Relaxed structures: Ca3SbBr3

In Ca3SbBr3, one Sb atom in 4 was replaced by Si or Sn. All runs used one cell of 28 atoms, in which the atoms and the lattice relaxed.

Si substituting for Sb in Ca3SbBr3 (Pm-3m), 1 in 4, spin-polarized, relaxed in r2SCAN:
{"group": "Im-3m", "cell": {"a": 12.133}, "sites": [["Br", "24h", 0, 0.2496, 0.2496], ["Ca", "12d", 0, 0.25, 0.5], ["Ca", "12e", 0, 0, 0.2438], ["Sb", "6b", 0, 0, 0.5], ["Si", "2a", 0, 0, 0]]}

Si substituting for Sb in Ca3SbBr3 (Pm-3m), 1 in 4, spin-polarized, relaxed in PBEsol:
{"group": "Im-3m", "cell": {"a": 11.983}, "sites": [["Br", "24h", 0, 0.2498, 0.2498], ["Ca", "12d", 0, 0.25, 0.5], ["Ca", "12e", 0, 0, 0.2435], ["Sb", "6b", 0, 0, 0.5], ["Si", "2a", 0, 0, 0]]}

Sn substituting for Sb in Ca3SbBr3 (Pm-3m), 1 in 4, spin-polarized, relaxed in r2SCAN:
{"group": "Im-3m", "cell": {"a": 12.22}, "sites": [["Br", "24h", 0, 0.2506, 0.2506], ["Ca", "12d", 0, 0.25, 0.5], ["Ca", "12e", 0, 0, 0.2508], ["Sb", "6b", 0, 0, 0.5], ["Sn", "2a", 0, 0, 0]]}

Sn substituting for Sb in Ca3SbBr3 (Pm-3m), 1 in 4, spin-polarized, relaxed in PBEsol:
{"group": "Im-3m", "cell": {"a": 12.069}, "sites": [["Br", "24h", 0, 0.2508, 0.2508], ["Ca", "12d", 0, 0.25, 0.5], ["Ca", "12e", 0, 0, 0.2504], ["Sb", "6b", 0, 0, 0.5], ["Sn", "2a", 0, 0, 0]]}
